Relaxed structures: C2/m CuAl(10-1) on Fm-3m SrO(100)

2 cells of CuAl(10-1) on 6 of SrO(100), with [010] along [01-3]; the film is strained by +4.2% and −4.1% in the plane and +0.5% along its normal. The learned potential PET-MAD placed the film on the substrate, for up to three pairs of terminations. DFT then relaxed up to 6 Å on each side of the interface, with the rest of the substrate held and the rest of the film rigid, and the same atoms of each slab alone.

The interface (40 Al, 40 Cu, 42 O and 42 Sr atoms), relaxed in r2SCAN+rVV10:
164
Lattice="3.6408 7.2816 0 -7.2816 7.2816 0 0 0 44.8" pbc="T T F"
Sr 0 0 7.268
Sr -3.641 3.641 7.268
Sr 0 3.641 7.268
O -1.821 5.457 7.339
O 1.819 5.457 7.339
Sr -3.641 7.282 7.268
Sr 0 7.282 7.268
O -5.462 9.098 7.339
O -1.821 9.098 7.339
O 1.819 9.098 7.339
Sr -3.641 10.922 7.268
O -1.821 12.738 7.339
O -0.001 0.001 9.819
Sr -1.82 1.822 9.818
O -3.642 3.642 9.819
O -0.001 3.642 9.819
Sr -5.461 5.463 9.818
Sr -1.82 5.463 9.818
Sr 1.821 5.463 9.818
O -3.642 7.283 9.819
O -0.001 7.283 9.819
Sr -5.461 9.104 9.818
Sr -1.82 9.104 9.818
O -3.642 10.924 9.819
Sr 0 0 12.399
O -1.82 1.82 12.399
Sr -3.641 3.641 12.399
Sr 0 3.641 12.399
O -5.461 5.461 12.399
O -1.82 5.461 12.399
O 1.82 5.461 12.399
Sr -3.641 7.282 12.399
Sr 0 7.282 12.399
O -5.461 9.102 12.399
O -1.82 9.102 12.399
Sr -3.641 10.922 12.399
O 0 0 14.974
Sr -1.82 1.82 14.974
O -3.641 3.641 14.974
O 0 3.641 14.974
Sr -5.461 5.461 14.974
Sr -1.82 5.461 14.974
Sr 1.82 5.461 14.974
O -3.641 7.282 14.974
O 0 7.282 14.974
Sr -5.461 9.102 14.974
Sr -1.82 9.102 14.974
O -3.641 10.922 14.974
Sr 0 0 17.548
O -1.82 1.82 17.548
Sr -3.641 3.641 17.548
Sr 0 3.641 17.548
O -5.461 5.461 17.548
O -1.82 5.461 17.548
O 1.82 5.461 17.548
Sr -3.641 7.282 17.548
Sr 0 7.282 17.548
O -5.461 9.102 17.548
O -1.82 9.102 17.548
Sr -3.641 10.922 17.548
O -3.617 3.646 20.137
Sr -1.793 5.457 20.11
Sr 1.789 5.494 20.117
O -3.651 7.277 20.061
O -0.037 7.259 20.116
Sr -1.797 9.07 20.108
Sr 1.846 9.072 20.12
Sr -5.503 9.16 20.123
O -3.636 10.903 20.098
Sr -1.834 12.734 20.07
O -0.024 3.664 20.16
O -7.217 7.302 20.165
O -1.778 1.82 22.529
O 1.805 5.498 22.496
Sr -3.752 7.28 22.49
O -5.359 5.378 22.568
O -1.841 8.931 22.602
Sr 0.032 10.743 22.643
Sr -3.606 11.072 22.609
Sr 3.545 7.277 22.848
O -5.416 9.259 22.841
Sr -0.044 3.71 22.934
Sr 0.121 7.295 22.953
O -1.969 5.516 23.087
Cu -5.049 5.116 24.549
Cu -2.239 8.595 24.609
Al -5.128 9.353 24.664
Al -2.302 5.944 24.867
Cu -4.448 7.251 25.555
Cu -3.005 10.682 25.554
Cu 2.093 4.402 25.671
Cu 0.346 0.793 25.788
Cu 1.64 9.113 25.758
Al -0.654 10.163 25.786
Cu -0.178 5.427 25.96
Al -3.088 13.027 26.129
Al 0.142 3.079 26.427
Al 1.797 6.811 26.374
Cu -0.532 7.788 26.464
Cu -2.192 4.079 26.617
Al -4.205 5.331 26.966
Al -2.873 8.552 26.959
Al -5.433 7.676 27.752
Al -3.757 11.055 27.794
Cu -0.685 1.26 27.985
Cu 1.162 4.865 27.98
Al -1.361 5.913 28.119
Al 0.543 9.498 28.175
Cu -0.992 3.584 28.906
Al 3.076 6.286 28.94
Cu 0.823 7.177 28.864
Cu -1.47 8.14 29.017
Al 1.216 2.678 29.059
Cu -3.288 4.475 29.067
Cu -1.979 12.727 29.08
Cu -3.82 9.076 29.25
Al -3.507 6.759 29.841
Al -1.697 10.418 29.832
Cu -5.974 7.756 30.169
Cu -4.154 11.397 30.169
Al -1.11 1.405 30.375
Al 0.711 5.045 30.375
Al -1.908 3.98 31.137
Al -0.088 7.62 31.137
Cu -4.327 4.915 31.341
Cu -2.506 8.556 31.341
Al -4.96 9.525 31.643
Al -3.139 13.166 31.643
Al -2.422 6.351 32.441
Cu -4.633 7.19 32.365
Al -0.602 9.991 32.441
Cu -2.813 10.831 32.365
Cu 0.315 0.891 32.454
Cu 2.135 4.532 32.454
Cu -0.2 5.483 32.575
Cu 1.62 9.124 32.575
Al 0.148 3.166 33.322
Al 1.968 6.807 33.322
Cu -2.345 4.143 33.533
Cu -0.524 7.784 33.533
Al -4.761 5.07 33.814
Al -2.941 8.711 33.814
Al -5.575 7.692 34.538
Al -3.755 11.332 34.538
Cu -0.686 1.325 34.754
Cu 1.134 4.965 34.754
Al -1.301 5.923 34.95
Al 0.519 9.564 34.95
Cu -1.047 3.642 35.779
Cu 0.774 7.282 35.779
Cu -3.388 4.503 35.925
Cu -1.567 8.144 35.925
Cu -3.887 9.144 35.976
Cu -2.067 12.785 35.976
Al 1.184 2.79 36.097
Al 3.004 6.431 36.097
Al -3.695 6.843 36.677
Al -1.874 10.484 36.677
Cu -6.034 7.806 36.93
Cu -4.213 11.447 36.93
Al -0.996 1.565 37.258
Al 0.825 5.205 37.258
Al -1.69 5.471 37.582
Al 0.131 9.112 37.582

The strained slab of C2/m CuAl(10-1) alone (40 Al and 40 Cu atoms), relaxed in r2SCAN+rVV10:
80
Lattice="3.6408 7.2816 0 -7.2816 7.2816 0 0 0 25.92" pbc="T T F"
Cu -4.365 4.836 6.54
Cu -2.545 8.477 6.54
Al -4.869 9.446 6.929
Al -3.048 13.087 6.929
Al -2.379 6.204 7.238
Al -0.559 9.845 7.239
Cu -4.605 7.125 7.314
Cu -2.785 10.766 7.314
Cu 0.38 0.813 7.536
Cu 2.2 4.453 7.536
Cu -0.141 5.428 7.761
Cu 1.68 9.068 7.761
Al 0.112 3.115 8.194
Al 1.932 6.756 8.194
Cu -2.321 4.086 8.4
Cu -0.5 7.727 8.401
Al -4.667 4.933 8.869
Al -2.847 8.573 8.869
Al -5.473 7.552 9.545
Al -3.652 11.192 9.545
Cu -0.615 1.234 9.795
Cu 1.205 4.875 9.795
Al -1.335 5.879 9.959
Al 0.486 9.52 9.959
Cu -0.986 3.558 10.685
Cu 0.834 7.199 10.685
Al 1.251 2.668 10.811
Al 3.071 6.309 10.811
Cu -3.28 4.484 10.88
Cu -1.46 8.125 10.879
Cu -3.811 9.099 11.035
Cu -1.99 12.74 11.035
Al -3.504 6.774 11.633
Al -1.683 10.415 11.633
Cu -5.962 7.766 11.981
Cu -4.141 11.407 11.981
Al -1.097 1.415 12.187
Al 0.723 5.056 12.187
Al -1.895 3.99 12.948
Al -0.075 7.631 12.948
Cu -4.314 4.925 13.153
Cu -2.494 8.566 13.153
Al -4.947 9.535 13.454
Al -3.127 13.176 13.454
Cu -4.62 7.2 14.177
Cu -2.8 10.841 14.177
Cu 0.327 0.901 14.265
Cu 2.148 4.542 14.265
Al -2.41 6.361 14.253
Al -0.59 10.001 14.253
Cu -0.187 5.493 14.386
Cu 1.633 9.134 14.386
Al 0.16 3.176 15.134
Al 1.981 6.817 15.134
Cu -2.332 4.153 15.345
Cu -0.512 7.794 15.345
Al -4.748 5.08 15.626
Al -2.928 8.721 15.626
Al -5.562 7.702 16.35
Al -3.742 11.343 16.35
Cu -0.674 1.335 16.566
Cu 1.147 4.975 16.566
Al -1.289 5.933 16.762
Al 0.532 9.574 16.762
Cu -1.034 3.652 17.59
Cu 0.787 7.293 17.59
Cu -3.375 4.513 17.736
Cu -1.555 8.154 17.736
Cu -3.874 9.154 17.788
Cu -2.054 12.795 17.788
Al 1.196 2.801 17.908
Al 3.017 6.441 17.908
Al -3.682 6.853 18.488
Al -1.862 10.494 18.488
Cu -6.021 7.816 18.742
Cu -4.201 11.457 18.742
Al -0.983 1.575 19.069
Al 0.837 5.215 19.069
Al -1.677 5.481 19.394
Al 0.143 9.122 19.394

The interface (40 Al, 40 Cu, 42 O and 42 Sr atoms), relaxed in r2SCAN+rVV10:
164
Lattice="3.6408 7.2816 0 -7.2816 7.2816 0 0 0 44.8" pbc="T T F"
Sr 0 0 7.244
Sr -3.641 3.641 7.244
Sr 0 3.641 7.244
Sr -3.641 7.282 7.244
Sr 0 7.282 7.244
Sr -3.641 10.922 7.244
O -1.821 5.457 7.315
O 1.819 5.457 7.315
O -5.462 9.098 7.315
O -1.821 9.098 7.315
O 1.819 9.098 7.315
O -1.821 12.738 7.315
O -0.001 0.001 9.796
Sr -1.82 1.822 9.794
O -3.642 3.642 9.796
O -0.001 3.642 9.796
Sr -5.461 5.463 9.794
Sr -1.82 5.463 9.794
Sr 1.821 5.463 9.794
O -3.642 7.283 9.796
O -0.001 7.283 9.796
Sr -5.461 9.104 9.794
Sr -1.82 9.104 9.794
O -3.642 10.924 9.796
Sr 0 0 12.376
O -1.82 1.82 12.376
Sr -3.641 3.641 12.376
Sr 0 3.641 12.376
O -5.461 5.461 12.376
O -1.82 5.461 12.376
O 1.82 5.461 12.376
Sr -3.641 7.282 12.376
Sr 0 7.282 12.376
O -5.461 9.102 12.376
O -1.82 9.102 12.376
Sr -3.641 10.922 12.376
O 0 0 14.95
Sr -1.82 1.82 14.95
O -3.641 3.641 14.95
O 0 3.641 14.95
Sr -5.461 5.461 14.95
Sr -1.82 5.461 14.95
Sr 1.82 5.461 14.95
O -3.641 7.282 14.95
O 0 7.282 14.95
Sr -5.461 9.102 14.95
Sr -1.82 9.102 14.95
O -3.641 10.922 14.95
Sr 0 0 17.525
O -1.82 1.82 17.525
Sr -3.641 3.641 17.525
Sr 0 3.641 17.525
O -5.461 5.461 17.525
O -1.82 5.461 17.525
O 1.82 5.461 17.525
Sr -3.641 7.282 17.525
Sr 0 7.282 17.525
O -5.461 9.102 17.525
O -1.82 9.102 17.525
Sr -3.641 10.922 17.525
Sr 1.826 5.521 20.037
O 0.037 3.645 20.07
Sr -5.432 5.439 20.107
Sr -1.806 5.452 20.055
O -7.191 7.285 20.127
O -3.657 7.299 20.127
O -0.036 7.313 20.096
Sr -5.458 9.128 20.11
Sr -1.797 9.103 20.124
Sr 1.813 9.106 20.058
O -3.59 10.929 20.134
O -0.036 10.9 20.129
O -1.799 5.454 22.435
O 1.838 5.545 22.398
O 1.833 9.082 22.429
Sr 0.017 3.761 22.62
Sr -3.619 7.177 22.627
Sr -0.09 0.195 22.732
O -5.45 9.248 22.748
Sr -3.757 11.096 22.659
Sr 0.051 7.17 22.791
Sr -3.365 3.543 22.857
O -5.221 5.28 22.901
O -1.934 9.006 22.991
Al -5.199 5.277 24.715
Al -2.262 9.001 24.743
Cu -5.534 9.701 24.842
Cu -3.729 13.436 25.373
Al -0.581 3.523 25.904
Cu 1.484 4.766 25.939
Cu -3.065 6.885 25.874
Al 1.329 7.143 26.009
Al -5.35 7.558 25.982
Al -3.568 11.151 25.964
Cu -0.281 1.201 26.052
Cu -0.799 5.891 26.117
Cu 1.015 9.507 26.204
Cu -1.223 10.529 26.204
Al -2.935 4.62 26.761
Al -1.047 8.173 26.961
Cu -3.478 9.026 27.151
Cu -5.325 5.429 27.288
Al -5.805 9.903 27.423
Al -3.981 13.571 27.686
Al -1.189 1.645 28.242
Al 0.609 5.252 28.195
Cu -1.865 6.269 28.391
Cu 0.01 9.943 28.45
Al -4.292 7.22 28.639
Al -2.473 10.839 28.651
Cu -3.946 4.928 29.422
Cu -2.154 8.545 29.414
Al -1.727 4.049 29.451
Al 0.065 7.682 29.477
Cu -4.464 9.491 29.532
Cu -2.617 13.11 29.627
Cu 0.497 3.173 29.675
Cu 2.263 6.82 29.751
Al -6.501 8.147 30.363
Al -4.68 11.787 30.363
Cu -1.669 1.833 30.666
Cu 0.152 5.473 30.666
Al -2.265 6.403 30.871
Al -0.445 10.044 30.871
Al -4.884 5.338 31.633
Al -3.063 8.978 31.633
Cu -5.482 9.913 31.837
Cu -3.662 13.554 31.837
Al -0.654 3.601 32.139
Al 1.166 7.242 32.139
Cu -0.331 1.283 32.782
Cu 1.489 4.924 32.782
Cu -0.855 5.893 32.913
Cu 0.965 9.534 32.913
Al -5.402 7.713 33.007
Al -3.581 11.354 33.007
Cu -3.191 6.843 33.065
Cu -1.371 10.483 33.065
Al -2.828 4.521 33.785
Al -1.008 8.162 33.785
Cu -5.29 5.483 34.06
Cu -3.469 9.124 34.06
Al 1.327 2.832 34.257
Al 3.147 6.473 34.257
Al -1.309 1.817 34.964
Al 0.512 5.458 34.964
Cu -1.846 6.319 35.193
Cu -0.026 9.96 35.193
Al -4.261 7.277 35.636
Al -2.441 10.918 35.636
Cu -4.014 4.99 36.295
Cu -2.194 8.631 36.295
Cu -4.545 9.584 36.266
Cu -2.724 13.225 36.266
Cu 0.429 3.273 36.456
Cu 2.249 6.914 36.456
Al -1.8 4.159 36.604
Al 0.02 7.8 36.604
Al -6.605 8.238 36.869
Al -4.785 11.879 36.869
Cu -1.711 1.9 37.36
Cu 0.11 5.541 37.36
Al -2.267 6.549 37.622
Al -0.446 10.19 37.622

The strained slab of C2/m CuAl(10-1) alone (40 Al and 40 Cu atoms), relaxed in r2SCAN+rVV10:
80
Lattice="3.6408 7.2816 0 -7.2816 7.2816 0 0 0 25.92" pbc="T T F"
Al -4.784 5.224 6.551
Al -2.964 8.864 6.551
Cu -5.343 9.888 6.811
Cu -3.523 13.529 6.811
Al -0.435 3.539 7.281
Al 1.386 7.18 7.281
Al -5.247 7.626 7.535
Al -3.427 11.266 7.535
Cu -0.206 1.23 7.724
Cu 1.615 4.871 7.724
Cu -0.693 5.842 7.898
Cu -3.054 6.792 7.919
Cu 1.127 9.482 7.898
Cu -1.234 10.433 7.919
Al -2.82 4.506 8.549
Al -1 8.146 8.549
Cu -5.223 5.479 8.997
Cu -3.403 9.12 8.997
Al -5.776 9.963 9.214
Al -3.955 13.603 9.214
Al -1.096 1.657 9.934
Al 0.724 5.298 9.934
Cu -1.763 6.288 10.139
Cu 0.058 9.929 10.139
Al -4.212 7.261 10.385
Al -2.391 10.902 10.385
Cu -3.881 4.947 11.138
Cu -2.061 8.588 11.138
Al -1.666 4.067 11.175
Al 0.154 7.708 11.175
Cu -4.389 9.533 11.28
Cu -2.569 13.174 11.28
Cu 0.548 3.212 11.41
Cu 2.369 6.853 11.41
Al -6.434 8.187 12.071
Al -4.613 11.828 12.071
Cu -1.602 1.873 12.373
Cu 0.219 5.514 12.373
Al -2.198 6.444 12.579
Al -0.378 10.085 12.579
Al -4.817 5.378 13.341
Al -2.997 9.019 13.341
Cu -5.415 9.954 13.545
Cu -3.595 13.595 13.545
Al -0.587 3.642 13.847
Al 1.233 7.283 13.847
Cu -0.264 1.323 14.489
Cu 1.556 4.964 14.489
Cu -0.788 5.934 14.621
Cu 1.032 9.575 14.621
Al -5.335 7.754 14.714
Al -3.514 11.394 14.714
Cu -3.124 6.883 14.772
Cu -1.304 10.524 14.772
Al -2.761 4.561 15.492
Al -0.941 8.202 15.492
Cu -5.223 5.524 15.768
Cu -3.402 9.165 15.768
Al 1.394 2.873 15.965
Al 3.214 6.514 15.965
Al -1.242 1.858 16.672
Al 0.578 5.499 16.672
Cu -1.779 6.359 16.9
Cu 0.042 10 16.9
Al -4.194 7.318 17.344
Al -2.374 10.959 17.344
Cu -3.947 5.031 18.002
Cu -2.127 8.672 18.002
Cu -4.478 9.625 17.974
Cu -2.657 13.265 17.974
Cu 0.496 3.313 18.164
Cu 2.316 6.954 18.164
Al -1.733 4.2 18.312
Al 0.087 7.84 18.312
Al -6.538 8.279 18.576
Al -4.718 11.92 18.576
Cu -1.644 1.941 19.068
Cu 0.176 5.581 19.068
Al -2.2 6.589 19.329
Al -0.379 10.23 19.329

The interface (40 Al, 40 Cu, 42 O and 42 Sr atoms), relaxed in r2SCAN+rVV10:
164
Lattice="3.6408 7.2816 0 -7.2816 7.2816 0 0 0 44.8" pbc="T T F"
Sr 0 0 7.111
Sr -3.641 3.641 7.111
Sr 0 3.641 7.111
Sr -3.641 7.282 7.111
Sr 0 7.282 7.111
Sr -3.641 10.922 7.111
O -1.821 5.457 7.182
O 1.819 5.457 7.182
O -5.462 9.098 7.182
O -1.821 9.098 7.182
O 1.819 9.098 7.182
O -1.821 12.738 7.182
O -0.001 0.001 9.662
Sr -1.82 1.822 9.661
O -3.642 3.642 9.662
O -0.001 3.642 9.662
Sr -5.461 5.463 9.661
Sr -1.82 5.463 9.661
Sr 1.821 5.463 9.661
O -3.642 7.283 9.662
O -0.001 7.283 9.662
Sr -5.461 9.104 9.661
Sr -1.82 9.104 9.661
O -3.642 10.924 9.662
Sr 0 0 12.242
O -1.82 1.82 12.242
Sr -3.641 3.641 12.242
Sr 0 3.641 12.242
O -5.461 5.461 12.242
O -1.82 5.461 12.242
O 1.82 5.461 12.242
Sr -3.641 7.282 12.242
Sr 0 7.282 12.242
O -5.461 9.102 12.242
O -1.82 9.102 12.242
Sr -3.641 10.922 12.242
O 0 0 14.817
Sr -1.82 1.82 14.817
O -3.641 3.641 14.817
O 0 3.641 14.817
Sr -5.461 5.461 14.817
Sr -1.82 5.461 14.817
Sr 1.82 5.461 14.817
O -3.641 7.282 14.817
O 0 7.282 14.817
Sr -5.461 9.102 14.817
Sr -1.82 9.102 14.817
O -3.641 10.922 14.817
Sr 0 0 17.391
O -1.82 1.82 17.391
Sr -3.641 3.641 17.391
Sr 0 3.641 17.391
O -5.461 5.461 17.391
O -1.82 5.461 17.391
O 1.82 5.461 17.391
Sr -3.641 7.282 17.391
Sr 0 7.282 17.391
O -5.461 9.102 17.391
O -1.82 9.102 17.391
Sr -3.641 10.922 17.391
O -0.015 3.63 19.944
Sr 1.75 5.489 19.908
Sr -5.509 9.079 19.909
O -3.588 10.915 19.921
Sr -5.439 5.453 19.965
Sr -1.779 5.471 20.005
O -3.634 7.276 20.032
O -0.037 7.321 19.965
Sr -1.801 9.079 19.973
Sr 1.82 9.098 19.956
O -0.03 10.909 20.044
O -3.622 14.516 19.956
O 1.782 5.468 22.295
O -5.471 9.073 22.299
Sr -3.86 10.933 22.317
O 1.834 9.072 22.393
O -1.806 5.517 22.458
Sr 3.549 7.322 22.512
Sr -3.384 3.631 22.592
Sr -3.668 7.295 22.616
Sr 0.042 3.588 22.721
O -1.769 12.607 22.694
Sr 0.093 7.176 22.806
O -1.945 9.144 22.903
Al -1.836 12.476 24.488
Al -2.058 9.61 24.623
Al -5.8 7.7 25.356
Al -4.084 11.289 25.401
Cu -0.952 1.406 25.485
Cu 0.876 5.01 25.569
Al -1.525 5.922 25.91
Al 0.321 9.59 25.966
Al 2.799 6.443 26.244
Al 0.962 2.762 26.394
Cu -3.689 4.637 26.351
Cu -1.285 3.644 26.452
Cu 0.558 7.264 26.461
Cu -4.045 9.144 26.515
Cu -1.743 8.217 26.608
Cu -2.353 12.851 26.901
Al -3.824 6.877 27.321
Al -2.034 10.528 27.428
Cu -6.276 7.872 27.768
Cu -4.48 11.505 27.762
Al -1.373 1.475 27.914
Al 0.401 5.077 27.959
Al -2.244 4.076 28.61
Al -0.357 7.72 28.657
Cu -4.588 5.028 28.888
Cu -2.839 8.665 28.869
Al -5.273 9.649 29.18
Al -3.471 13.296 29.218
Al -2.724 6.458 29.922
Cu -4.948 7.329 29.894
Cu -3.13 10.969 29.883
Cu -0.002 1.01 30.015
Cu 1.809 4.638 30.025
Al -0.916 10.094 29.968
Cu -0.514 5.613 30.148
Cu 1.305 9.254 30.111
Al -0.217 3.298 30.81
Al 1.604 6.938 30.81
Cu -2.666 4.265 31.113
Cu -0.846 7.906 31.113
Al -5.083 5.195 31.318
Al -3.263 8.836 31.318
Al -5.881 7.77 32.08
Al -4.061 11.411 32.08
Cu -1.019 1.424 32.285
Cu 0.802 5.064 32.285
Al -1.652 6.034 32.586
Al 0.169 9.675 32.586
Cu -1.332 3.714 33.21
Cu 0.489 7.355 33.21
Al 0.887 2.874 33.443
Cu -3.688 4.685 33.367
Al 2.707 6.515 33.443
Cu -1.867 8.326 33.367
Cu -4.173 9.267 33.552
Cu -2.353 12.908 33.552
Al -3.796 6.936 34.276
Al -1.976 10.577 34.276
Cu -6.34 7.939 34.434
Cu -4.519 11.58 34.434
Al -1.503 1.635 34.704
Al 0.317 5.275 34.704
Al -2.314 4.271 35.374
Al -0.494 7.912 35.374
Cu -4.643 5.095 35.822
Cu -2.823 8.736 35.822
Al -5.232 9.707 36.048
Al -3.411 13.348 36.048
Cu -4.993 7.402 36.468
Cu -3.173 11.043 36.468
Cu -0.043 1.098 36.674
Cu 1.777 4.738 36.674
Cu -0.548 5.729 36.907
Cu 1.272 9.37 36.907
Al -2.799 6.651 37.083
Al -0.978 10.292 37.083
Al -0.27 3.397 37.231
Al 1.55 7.038 37.231
Cu -2.577 4.36 37.744
Cu -0.756 8.001 37.744

The strained slab of C2/m CuAl(10-1) alone (40 Al and 40 Cu atoms), relaxed in r2SCAN+rVV10:
80
Lattice="3.6408 7.2816 0 -7.2816 7.2816 0 0 0 26.88" pbc="T T F"
Al -3.348 8.375 6.927
Al -1.695 10.667 7.107
Al -5.831 7.6 7.402
Al -4.2 11.195 7.45
Cu 0.82 4.999 7.745
Cu -0.872 1.336 7.752
Al 0.464 9.549 7.971
Al -1.538 5.995 8.116
Al 0.944 2.732 8.547
Al 2.784 6.351 8.479
Cu -1.257 3.663 8.683
Cu 0.579 7.274 8.702
Cu -2.292 12.727 8.742
Cu -3.606 4.539 8.753
Cu -1.722 8.323 8.782
Cu -4.153 9.222 9.132
Al -3.864 6.86 9.468
Al -2.066 10.54 9.76
Cu -6.272 7.815 9.9
Cu -4.49 11.53 9.956
Al -1.382 1.428 10.133
Al 0.412 5.088 10.146
Al -2.217 4.035 10.846
Al -0.357 7.721 10.862
Cu -4.626 5.046 11.079
Cu -2.787 8.622 11.143
Al -3.459 13.276 11.337
Al -5.305 9.644 11.397
Al -2.735 6.422 12.13
Cu -4.952 7.322 12.085
Cu -3.139 10.962 12.105
Cu 0.003 0.976 12.217
Cu 1.811 4.634 12.239
Al -0.894 10.103 12.191
Cu -0.515 5.596 12.349
Cu 1.322 9.232 12.335
Al -0.212 3.281 13.019
Al 1.608 6.922 13.019
Cu -2.662 4.249 13.322
Cu -0.842 7.89 13.322
Al -5.079 5.179 13.527
Al -3.258 8.82 13.527
Al -5.877 7.754 14.289
Al -4.057 11.395 14.289
Cu -1.014 1.407 14.494
Cu 0.806 5.048 14.494
Al -1.647 6.018 14.795
Al 0.173 9.659 14.795
Cu -1.327 3.698 15.42
Cu 0.493 7.339 15.42
Cu -3.683 4.669 15.576
Cu -1.863 8.309 15.576
Al 0.891 2.858 15.653
Al 2.712 6.499 15.653
Cu -4.169 9.251 15.761
Cu -2.348 12.892 15.761
Al -3.792 6.92 16.485
Al -1.971 10.561 16.485
Cu -6.335 7.923 16.643
Cu -4.515 11.564 16.643
Al -1.499 1.619 16.913
Al 0.321 5.259 16.913
Al -2.31 4.255 17.584
Al -0.489 7.896 17.584
Cu -4.639 5.079 18.031
Cu -2.818 8.719 18.031
Al -5.228 9.691 18.258
Al -3.407 13.332 18.258
Cu -4.989 7.386 18.678
Cu -3.169 11.027 18.678
Cu -0.039 1.081 18.883
Cu 1.782 4.722 18.883
Cu -0.544 5.713 19.116
Cu 1.276 9.354 19.116
Al -2.794 6.635 19.293
Al -0.974 10.276 19.293
Al -0.266 3.381 19.441
Al 1.554 7.022 19.441
Cu -2.572 4.344 19.953
Cu -0.752 7.985 19.953
